Relaxed structures: Be3Si on amorphous HfO2

The learned potential PET-MAD made the oxide and the electrode by melting and quenching. DFT then relaxed the atoms toward forces of 0.1 eV/Å.

A periodic stack of oxide and electrode (Be95Hf42O84Si31), relaxed in r2SCAN:
252
Lattice="10.5 0 0 0 10.5 0 0 0 26.8896" pbc="T T T"
O 8.815 8.481 0.014
Hf 5.425 4.56 0.221
O 4.514 0.473 0.338
Hf 3.317 7.287 0.433
Hf 7.2 7.276 0.623
Hf 3.147 2.087 0.689
O 1.215 1.409 0.872
O 6.996 10.417 1.037
O 8.88 2.994 1.058
O 9.026 6.23 1.06
O 1.486 6.667 1.269
O 5.299 7.864 1.384
O 0.477 9.417 1.39
Hf 7.087 2.005 1.645
O 3.939 5.596 1.552
O 5.116 2.923 1.704
O 3.024 8.938 1.666
O 6.644 5.511 1.777
Hf 9.007 9.749 1.824
Hf 4.901 9.879 2.008
Hf 8.865 4.661 2.271
O 7.85 8.195 2.447
O 2.705 3.34 2.507
O 0.298 4.141 2.485
Hf 2.092 5.315 2.575
O 3.289 0.8 2.671
O 8.562 0.967 2.744
Hf 1.62 9.958 3.001
O 7.483 3.372 3.126
O 5.851 0.986 3.217
Hf 5.333 5.964 3.32
Hf 4.326 2.467 3.603
O 9.9 9.422 3.665
O 0.777 1.096 3.951
O 3.42 6.321 3.998
O 4.768 9.267 4.035
O 8.82 5.606 4.126
Hf 0.885 3.064 4.248
O 5.423 4.215 4.283
O 1.196 5.261 4.415
Hf 8.227 7.867 4.376
O 6.422 7.001 4.543
Hf 9.206 0.733 4.673
O 1.988 8.864 4.65
O 9.464 2.857 4.763
O 7.676 9.703 4.948
O 2.879 3.181 5.01
Hf 7.44 3.704 5.161
Hf 5.879 0.063 5.251
O 4.568 1.558 5.475
Hf 3.757 8.176 5.478
O 7.392 1.708 5.687
O 9.735 7.568 5.679
Hf 10.161 5.607 5.807
Hf 2.78 5.065 6
Be 3.489 2.353 6.325
O 0.847 3.898 6.342
O 9.971 10.496 6.357
O 4.18 6.481 6.454
Hf 0.78 8.879 6.533
O 8.503 4.732 6.569
O 1.416 6.529 6.628
O 5.048 9.291 6.584
Be 7.048 1.869 7.272
Si 5.747 3.794 7.547
Si 2.108 0.908 7.629
Be 1.506 3.168 7.56
Be 4.616 5.821 7.787
Be 9.479 10.224 7.797
Be 3.596 3.847 8.119
Be 8.21 4.701 8.103
Be 1.235 6.824 8.164
Be 5.088 9.366 8.178
Si 2.645 8.801 8.366
Si 7.349 10.435 8.429
Be 3.874 1.879 8.7
Si 10.034 8.217 8.744
Be 6.37 5.487 8.953
Si 0.541 1.907 9.241
Be 0.85 10.088 9.199
Si 1.849 4.765 9.317
Si 8.19 6.715 9.323
Si 5.221 7.33 9.364
Be 3.529 10.474 9.364
Be 9.144 3.054 9.6
Si 9.91 5.083 9.574
Be 5.448 0.679 9.695
Be 5.377 2.995 9.703
Si 2.881 6.825 9.742
Si 7.346 1.895 9.779
Be 6.348 9.208 10.062
Be 3.371 3.448 10.257
Be 7.311 4.227 10.432
Be 8.431 10.242 10.565
Be 10.437 8.879 10.764
Be 3.785 1.403 10.942
Be 6.509 6.42 11.073
Be 2.321 10.181 11.125
Be 0.164 0.357 11.284
Si 5.111 4.571 11.277
Be 8.288 8.193 11.304
Si 1.682 2.098 11.373
Be 4.361 6.737 11.41
Be 4.688 9.96 11.446
Be 2.71 5.127 11.546
Be 0.497 5.414 11.525
Be 8.621 6.045 11.451
Si 8.908 1.763 11.628
Be 9.24 3.956 11.576
Be 1.887 7.252 11.753
Be 6.741 9.346 12.136
Be 3.534 3.171 12.384
Si 10.177 7.412 12.406
Be 7.353 4.762 12.623
Be 1.051 9.282 12.561
Be 3.149 8.865 12.694
Si 5.015 1.454 12.842
Be 0.659 3.572 12.9
Be 7.203 7.166 13.021
Be 5.144 8.098 13.009
Be 7.134 2.349 13.073
Be 9.678 5.268 13.218
Be 5.44 3.662 13.319
Be 5.443 5.91 13.318
Be 3.39 6.754 13.299
Be 1.525 5.569 13.425
Si 8.418 9.119 13.52
Si 10.262 0.352 13.573
Be 9.014 3.174 13.705
Be 1.682 7.715 13.882
Be 3.617 4.661 13.99
Si 6.604 0.177 14.149
Be 3.979 0.129 14.426
Be 10.367 8.716 14.549
Be 1.85 9.722 14.467
Be 3.768 8.406 14.65
Be 4 2.442 14.741
Be 7.197 3.874 14.653
Be 0.103 2.098 14.914
Be 6.129 7.603 14.931
Be 0.083 4.33 14.982
Be 7.775 1.922 15.111
Si 0.197 6.568 15.139
Be 8.467 7.615 15.25
Be 5.316 4.606 15.335
Be 4.074 6.347 15.334
Si 2.073 3.415 15.354
Be 2.284 1.16 15.607
Be 5.368 9.529 15.618
Si 7.179 5.731 15.908
Be 2.281 7.596 15.935
Be 9.117 3.296 16.12
Be 0.497 0.079 16.165
Si 5.804 2.614 16.209
Be 3.116 9.701 16.213
Be 7.044 0.474 16.498
Be 4.445 0.84 16.62
Be 9.146 1.26 16.596
Be 9.37 5.484 16.587
Be 6.932 8.729 16.691
Be 4.444 7.924 16.81
Si 9.09 9.519 16.823
Be 0.758 2.143 17.032
Be 5.267 5.935 17.216
Be 0.951 6.514 17.314
Be 3.042 6.174 17.407
Be 7.542 2.415 17.511
Be 2.052 4.256 17.523
Be 2.122 0.279 17.909
Be 6.068 4.019 17.923
Si 2.367 8.442 17.984
Be 7.466 5.966 18.215
Be 8.131 0.331 18.542
Be 9.506 2.361 18.469
Si 6.031 7.71 18.543
Be 8.164 8.41 18.492
Si 9.613 6.454 18.641
Be 0.078 8.8 18.602
Si 4.009 4.538 18.72
Si 4.201 0.453 18.837
Si 1.059 3.066 19.148
Be 1.12 5.392 19.198
Be 7.747 4.07 19.31
Be 4.113 8.641 19.443
O 9.104 1.243 19.532
Be 4.863 2.513 19.53
Be 5.858 5.579 19.526
Be 6.3 9.887 19.547
Be 2.701 1.545 19.956
O 0.212 9.214 20.151
O 1.596 6.019 20.593
Hf 0.227 0.681 20.67
Hf 7.434 1.668 20.826
O 7.869 3.707 20.806
O 5.46 2.316 20.978
Hf 10.448 7.377 21.034
O 3.849 8.259 20.992
O 5.678 5.63 21.136
Hf 3.707 6.181 21.129
O 6.267 10.053 21.187
O 8.479 7.642 21.448
O 2.763 1.116 21.536
O 8.742 0.173 21.653
Hf 0.955 4.189 21.699
Hf 7.642 5.617 21.76
Hf 4.294 10.035 21.842
O 3.034 4.379 21.868
O 9.789 5.429 22.03
O 10.397 2.483 22.132
Hf 4.233 2.881 22.486
Hf 7.459 9.016 22.535
O 0.528 0.093 22.628
O 1.018 7.627 22.651
O 7.458 1.848 22.936
O 6.844 7.062 23.167
O 3.79 6.652 23.348
Hf 9.408 1.184 23.396
O 4.4 1.025 23.455
O 7.725 4.59 23.516
O 5.533 9.164 23.503
O 2.965 9.535 23.455
Hf 2.074 0.903 23.64
O 1.053 4.694 23.742
O 2.618 2.809 23.815
O 5.24 3.806 23.857
Hf 2.199 7.754 24.132
O 8.508 9.857 24.089
Hf 9.608 4.957 24.219
Hf 6.903 2.922 24.561
Hf 5.467 7.104 24.617
O 9.542 6.799 24.777
O 0.412 1.213 24.929
O 9.025 2.802 24.862
Hf 2.714 4.432 25.118
Hf 4.628 10.293 25.158
O 6.408 0.901 25.254
O 2.692 0.5 25.628
O 3.867 8.338 25.61
O 1.894 6.31 25.683
O 0.99 8.574 25.675
O 4.255 5.774 25.873
O 6.377 8.586 25.885
Hf 7.74 10.055 25.933
O 6.648 5.992 26.043
O 4.1 3.267 26.238
O 10.134 4.754 26.187
Hf 10.424 6.848 26.533
Hf 0.858 10.368 26.485
Hf 10.289 2.744 26.579
O 6.782 3.16 26.616
O 1.742 3.462 26.552
O 9.37 0.526 26.811

A periodic stack of oxide and electrode (Be95Hf42O84Si31), relaxed in r2SCAN:
252
Lattice="10.5 0 0 0 10.5 0 0 0 27.2119" pbc="T T T"
Hf 6.044 3.704 0.078
Hf 0.96 1.183 0.166
Hf 2.249 4.235 0.392
Hf 10.405 8.386 0.55
O 7.799 5.017 0.606
Hf 7.807 0.833 0.682
O 9.649 1.825 0.925
O 1.433 9.873 0.94
O 0.074 4.588 1.039
O 6.027 1.876 1.101
O 9.128 9.726 1.328
O 1.491 7.474 1.503
O 1.59 2.393 1.798
O 6.828 7.085 1.812
O 4.012 9.228 1.78
O 6.745 9.867 1.84
O 5.634 4.446 1.97
O 2.428 5.137 2.091
O 9.6 7.26 2.1
O 7.957 3.135 2.633
Hf 10.013 3.145 2.56
Hf 7.416 5.25 2.738
O 4.056 1.177 2.847
Hf 0.791 6.053 2.818
Hf 8.048 8.454 2.772
Hf 2.268 8.881 2.8
Hf 5.503 2.711 2.98
Hf 5.3 10.072 3.212
O 1.447 0.079 3.517
O 9.478 4.991 3.47
Hf 2.39 2.051 3.692
O 6.519 1.184 3.859
O 9.591 1.711 3.936
O 1.086 3.659 4.052
O 1.408 7.5 4.111
O 7.801 6.694 4.191
O 3.83 8.916 4.219
O 3.995 3.182 4.325
O 6.609 4.03 4.426
O 6.546 8.98 4.406
O 9.134 9.22 4.362
Hf 10.409 0.145 4.853
Hf 7.798 2.337 4.957
O 4.87 5.96 5.217
Hf 8.905 5.694 5.548
O 1.506 1.629 5.563
Hf 4.558 7.773 5.701
O 9.271 3.611 5.871
Hf 4.957 4.121 5.949
O 0.435 5.68 5.911
O 8.562 0.618 6.111
Hf 7.774 9.134 6.077
O 6.154 2.353 6.223
Hf 1.008 3.646 6.194
O 0.955 9.636 6.235
O 9.115 7.567 6.492
Hf 1.004 7.599 6.601
Be 1.745 0.46 6.742
O 2.933 4.044 6.676
O 3.002 7.254 6.837
O 6.105 8.281 6.836
Si 3.861 0.163 7.32
Be 5.87 1.379 7.369
Be 9.012 3.541 7.473
Be 8.588 1.23 7.649
Si 7.19 5.05 7.654
Be 5.713 9.533 7.738
Be 9.3 7.449 8.095
Be 3.301 3.986 8.224
Si 0.274 1.469 8.317
Be 2.886 6.715 8.351
Be 7.056 0.219 8.921
Si 5.512 3.749 8.851
Si 4.078 1.799 9.013
Be 7.588 2.907 8.966
Si 0.712 6.616 9.033
Si 0.251 3.889 9.058
Be 2.194 0.242 9.165
Be 8.859 5.217 9.245
Si 7.234 6.79 9.326
Be 0.027 8.884 9.272
Be 4.201 9.669 9.285
Be 8.245 8.929 9.374
Be 2.021 2.532 9.573
Be 2.187 8.518 9.648
Be 9.119 0.375 9.655
Be 4.156 5.37 9.673
Be 2.091 4.847 9.876
Be 6.092 8.823 9.856
Si 4.189 7.601 10.076
Be 9.281 7.1 10.262
Be 0.044 1.904 10.507
Be 9.221 3.661 10.654
Si 5.203 0.59 10.819
Be 1.133 9.639 11.006
Be 7.431 10.195 10.988
Be 0.622 7.529 11.133
Be 9.501 9.13 11.074
Be 3.288 9.868 11.146
Be 7.49 8.08 11.316
Be 1.987 1.319 11.403
Be 7.24 3.56 11.4
Be 0.827 3.705 11.353
Be 8.04 5.737 11.413
Si 5.138 4.201 11.495
Be 8.549 1.754 11.555
Be 10.131 5.577 11.71
Be 3.885 5.993 11.677
Be 2.539 8.06 11.908
Si 4.02 2.179 12.14
Si 1.766 5.682 12.124
Be 4.96 7.669 12.227
Si 10.399 0.559 12.334
Be 9.177 7.405 12.378
Be 9.073 3.955 12.696
Si 6.158 9.452 12.727
Be 0.233 8.893 12.815
Be 8.535 9.446 12.92
Be 2.005 10.097 12.852
Be 7.046 6.976 13.115
Be 7.051 4.738 13.217
Be 3.906 9.217 13.248
Si 7.332 2.509 13.429
Be 1.948 1.765 13.512
Be 5.145 5.854 13.451
Be 3.372 7.075 13.621
Be 8.861 5.88 13.752
Be 8.867 0.978 14.017
Be 3.18 4.996 14.29
Be 5.409 7.948 14.3
Be 0.677 0.227 14.428
Si 4.302 1.669 14.461
Si 9.763 7.839 14.458
Be 1.664 8.611 14.457
Si 0.111 2.709 14.662
Be 2.853 10.448 14.732
Be 8.597 4.062 14.752
Si 7.494 9.7 14.833
Be 6.702 5.821 15.035
Be 5.089 10.093 14.977
Be 6.603 1.239 15.239
Be 5.019 4.408 15.289
Be 4.417 6.422 15.342
Si 1.953 6.557 15.312
Be 1.833 1.677 15.604
Si 10.466 5.041 15.636
Be 3.291 3.183 15.713
Be 6.864 3.397 15.859
Be 8.749 8.527 16.231
Be 10.252 1.209 16.273
Be 5.141 2.498 16.445
Si 4.456 8.442 16.46
Si 1.424 10.09 16.473
Be 3.279 5.101 16.591
Be 1.444 3.555 16.738
Be 3.499 1.041 16.781
Si 7.72 6.743 16.931
Si 8.422 4.472 17.014
Be 7.706 10.148 17.088
Be 5.457 6.429 17.198
Be 6.854 1.621 17.335
Be 5.527 10.326 17.326
Be 1.442 6.452 17.397
Be 9.833 9.937 17.481
Be 3.465 3.191 17.863
Be 10.496 4.763 17.93
Be 6.17 3.575 18.134
Si 6.353 8.324 18.198
Si 8.997 1.293 18.261
Be 9.129 7.992 18.294
Si 2.965 8.381 18.303
Be 0.77 8.616 18.308
Be 4.894 1.565 18.4
Si 4.28 5.166 18.636
Be 1.977 10.346 18.657
Be 8.659 5.823 18.967
Si 1.409 3.457 19.108
Be 0.195 6.544 19.097
Be 6.825 1.909 19.428
Be 4.527 7.249 19.434
Be 4.055 10.202 19.372
Be 2.891 1.706 19.457
Be 9.754 2.834 19.625
Be 10.351 10.234 19.6
Be 4.916 3.288 19.728
O 7.53 5.614 19.985
Be 2.544 5.424 20.276
O 1.219 6.364 20.346
O 9.094 3.548 20.847
Hf 6.973 7.391 20.809
O 7.032 1.777 20.953
O 4.941 7.284 20.958
O 4.117 10.058 20.992
O 2.692 1.832 21.052
Hf 7.109 3.983 21.193
Hf 0.291 4.597 21.202
O 10.316 9.926 21.16
Hf 2.07 10.399 21.157
O 4.997 3.543 21.277
O 6.844 9.488 21.418
Hf 0.176 7.757 21.457
O 8.7 7.824 21.745
Hf 5.607 0.657 21.783
O 2.807 5.321 21.947
O 2.113 8.477 22.013
Hf 3.281 3.24 22.279
O 6.778 5.818 22.34
Hf 3.712 7.256 22.487
Hf 8.556 9.807 22.525
O 0.974 3.473 22.814
O 0.13 6.086 22.809
O 1.69 0.445 23.238
O 4.421 1.722 23.202
O 7.224 3.441 23.209
O 9.259 1.03 23.42
O 10.395 8.643 23.405
O 6.759 0.378 23.502
O 4.565 8.561 23.808
O 4.434 5.786 23.888
Hf 0.425 1.876 24.14
O 2.323 7.139 24.142
Hf 1.645 5.233 24.246
Hf 6.394 5.161 24.16
O 8.087 8.752 24.172
O 2.855 3.454 24.325
Hf 1.539 9.206 24.419
Hf 7.673 1.994 24.606
Hf 9.44 7.242 24.732
O 9.404 3.033 24.81
O 6.328 7.182 24.943
Hf 6.254 9.291 24.892
O 5.822 3.169 25.211
Hf 4.084 2.123 25.27
O 8.076 5.466 25.307
O 0.061 5.523 25.404
O 0.548 0.353 25.539
Hf 4.102 6.989 25.533
O 5.006 0.315 25.648
O 0.383 8.186 25.782
O 2.905 8.722 25.963
O 7.577 0.223 26.053
O 2.647 5.596 26.151
O 0.933 3.039 26.294
Hf 9.412 4.192 26.502
O 5.413 5.534 26.49
O 2.871 1.091 26.618
O 7.803 2.742 26.629
O 8.711 7.635 26.65
O 5.391 8.421 26.713
Hf 6.948 6.795 27.007
O 3.987 3.308 27.091
Hf 3.884 9.909 27.113

A periodic stack of oxide and electrode (Be95Hf42O84Si31), relaxed in r2SCAN:
252
Lattice="10.5 0 0 0 10.5 0 0 0 27.0415" pbc="T T T"
O 3.81 3.804 0.245
O 1.242 6.35 0.26
Hf 6.006 3.138 0.392
Hf 5.257 0.087 0.637
Hf 5.617 7.218 0.735
O 7.925 3.871 0.883
O 4.059 8.861 0.934
O 6.801 9.089 0.892
O 3.766 6.293 0.969
O 1.312 8.76 1.011
O 1.905 0.789 1.317
O 9.655 5.63 1.351
O 9.397 8.413 1.352
Hf 10.408 10.261 1.54
O 4.741 1.872 1.589
O 7.302 6.524 1.7
Hf 10.458 3.803 1.752
O 1.976 3.263 1.915
O 5.478 4.366 2.095
Hf 0.407 7.142 2.056
O 10.138 1.827 2.177
Hf 3.521 4.674 2.248
O 7.135 2.353 2.718
Hf 7.743 8.495 2.707
O 5.452 10.312 2.745
O 5.469 7.735 2.925
O 8.691 10.315 2.904
Hf 7.221 4.494 3.069
Hf 3.833 8.989 3.092
Hf 1.994 1.576 3.229
O 0.881 5.185 3.18
O 2.209 7.665 3.269
O 0.81 10.26 3.535
Hf 5.403 1.736 3.579
O 9.134 3.775 3.611
O 9.423 7.611 3.67
Hf 8.753 1.635 3.793
O 3.604 2.966 3.776
O 4.012 5.685 3.967
O 3.424 0.34 4.113
O 7.345 6.078 4.274
O 0.72 2.361 4.514
O 5.961 3.711 4.638
O 7.178 8.697 4.73
O 6.941 1.063 4.839
Hf 0.357 4.214 4.976
Hf 5.721 7.11 4.991
O 3.991 8.426 5.105
Hf 2.53 6.802 5.213
Hf 0.248 9.54 5.313
Hf 8.829 6.968 5.527
O 0.643 7.535 5.497
Hf 4.184 4.035 5.553
O 2.168 4.812 5.562
O 9.376 0.723 5.651
O 9.477 5.17 6.107
O 3.927 2.037 6.229
O 4.447 6.075 6.248
Hf 7.516 10.202 6.192
Hf 3.739 0.055 6.29
O 1.674 10.168 6.45
O 9.135 8.823 6.496
O 7.047 6.969 6.572
O 5.615 10.048 6.747
Be 9.334 1.679 7.116
Be 9.272 4.176 7.39
Be 3.115 2.264 7.689
Be 4.076 6.434 7.703
Be 1.714 0.478 7.865
Si 0.782 2.671 7.859
Be 7.119 6.934 8.1
Be 9.112 8.85 8.099
Si 1.886 6.691 8.17
Be 5.718 10.04 8.34
Be 7.848 2.705 8.493
Si 4.192 4.099 8.518
Be 8.114 0.457 8.819
Si 0.511 4.844 8.834
Si 5.146 7.842 8.999
Si 3.634 0.258 9.083
Si 7.829 4.938 9.11
Be 10.308 1.077 9.164
Be 7.332 8.826 9.213
Si 0.403 8.117 9.292
Be 5.634 5.652 9.467
Be 8.841 7.213 9.5
Be 3.335 5.889 9.641
Be 1.927 1.623 9.723
Be 6.009 3.56 9.805
Be 1.581 9.983 9.943
Be 2.363 3.957 10.005
Be 3.877 2.382 10.06
Be 0.467 2.942 10.197
Be 9.47 9.785 10.168
Be 7.13 1.855 10.456
Be 8.977 3.517 10.588
Be 1.972 7.4 10.7
Be 4.301 4.406 10.782
Be 5.956 8.629 10.836
Be 7.368 10.254 10.795
Be 4.627 6.898 11.048
Be 3.671 9.022 10.988
Be 9.016 1.276 11.127
Be 0.301 4.81 11.18
Be 10.267 7.106 11.23
Be 8.148 8.269 11.219
Be 2.968 0.562 11.323
Be 0.654 0.925 11.316
Si 8.462 5.703 11.285
Be 2.229 2.641 11.636
Be 2.748 5.529 11.711
Be 6.237 4.94 11.75
Be 5.204 10.425 11.814
Si 5.584 2.709 11.899
Be 1.614 9.46 12.136
Be 10.391 2.873 12.197
Be 7.778 2.968 12.212
Be 6.675 7.017 12.215
Be 7.031 0.918 12.543
Be 8.846 9.921 12.474
Be 3.074 7.543 12.579
Be 4.965 8.347 12.618
Be 6.86 9.158 12.601
Be 1.192 6.38 12.847
Be 4.84 6.228 12.998
Be 4.188 1.419 13.106
Be 3.466 9.819 13.144
Si 1.443 4.19 13.226
Si 0.065 8.252 13.25
Be 2.016 0.962 13.273
Be 10.261 0.971 13.412
Be 8.322 8.041 13.682
Be 4.902 4.033 13.847
Si 9.055 2.914 14.009
Be 3.002 5.747 13.954
Be 5.432 10.056 14.015
Be 6.772 2.716 14.083
Be 6.312 7.847 14.264
Be 2.936 2.787 14.357
Be 1.304 9.781 14.405
Be 7.509 9.901 14.359
Be 4.112 7.845 14.48
Be 1.874 7.595 14.563
Be 9.54 9.447 14.925
Si 9.342 5.007 14.981
Be 3.451 0.581 15.064
Be 8.784 1 15.133
Be 1.051 5.66 15.083
Si 5.206 6.044 15.161
Si 1.227 1.47 15.299
Be 4.945 2.393 15.324
Be 7.452 6.229 15.476
Si 6.538 0.786 15.766
Be 6.162 4.193 15.818
Be 3.844 4.174 15.88
Be 7.889 8.34 15.85
Be 7.839 2.789 15.986
Be 1.634 3.627 16.05
Si 2.838 8.985 15.955
Be 10.041 2.46 16.45
Be 10.352 0.206 16.631
Be 4.328 7.458 16.645
Si 3.237 2.017 16.863
Be 8.212 4.796 16.921
Be 0.025 4.959 16.851
Si 1.208 7.075 16.902
Si 9.836 8.444 17.092
Be 8.417 1.153 17.151
Be 4.912 5.483 17.251
Be 3.707 10.381 17.425
Be 4.945 3.403 17.619
Si 7.892 7.054 17.615
Si 6.081 0.092 18.005
Si 2.896 4.365 17.979
Be 8.019 3.006 18.221
Be 2.818 8.525 18.151
Si 0.718 3.302 18.256
Be 10.011 1.491 18.478
Be 6.59 8.426 18.81
Si 9.406 4.762 18.86
Si 4.511 7.053 18.908
Si 0.061 9.887 18.876
Si 2.138 6.473 19.079
Be 2.354 0.031 19.166
Si 5.819 2.155 19.248
Be 5.58 4.826 19.221
Be 4.597 9.354 19.342
Si 7.926 1.073 19.377
Be 9.193 2.779 20.052
O 7.392 8.533 20.197
O 2.733 1.047 20.269
O 6.523 4.916 20.408
Hf 7.999 6.498 20.478
Be 8.964 9.109 20.487
Hf 1.123 2.307 20.704
O 4.899 9.888 20.812
O 9.596 7.73 21.136
O 1.477 4.196 21.207
Hf 4.375 1.281 21.492
O 9.741 2.44 21.492
Hf 0.622 6.13 21.562
O 9.173 5.406 21.921
O 8.563 9.91 21.872
Hf 6.396 9.106 21.962
O 4.467 3.389 22.091
O 6.626 6.836 22.081
O 2.625 6.11 22.302
Hf 6.08 4.657 22.367
O 2.465 9.444 22.488
O 6.325 0.67 22.587
Hf 8.34 1.39 22.569
O 2.105 2.083 22.602
O 7.419 3.213 22.698
Hf 2.677 4.103 22.901
O 0.689 7.497 23.166
O 4.912 8.299 23.227
Hf 9.694 8.808 23.239
O 0.08 0.17 23.378
Hf 2.912 7.785 23.435
O 4.138 0.959 23.593
Hf 9.04 4.407 23.636
O 0.646 4.767 23.604
O 4.743 5.457 23.769
O 7.62 8.535 23.807
Hf 2.26 0.331 23.853
O 7.291 5.371 24.064
O 9.446 2.528 24.197
Hf 6.258 7.12 24.308
O 7.893 0.626 24.593
Hf 5.752 1.165 24.803
O 2.674 3.821 24.993
O 2.482 9.039 25.103
Hf 9.946 0.906 25.228
O 2.551 6.379 25.189
O 9.689 9.192 25.217
O 5.57 3.15 25.387
O 9.488 5.314 25.5
O 1.39 1.206 25.555
Hf 1.003 5.057 25.627
O 5.844 9.799 25.646
Hf 4.278 5.067 25.7
O 4.766 7.212 25.843
O 7.384 7.399 26.136
Hf 7.822 9.449 26.064
O 4.018 1.045 26.275
O 6.081 5.269 26.758
Hf 2.619 7.851 26.764
O 6.679 1.308 26.893
O 0.645 3.471 26.861
O 9.253 0.344 27.038
Hf 2.5 2.186 26.992
Hf 8.171 5.673 27.015
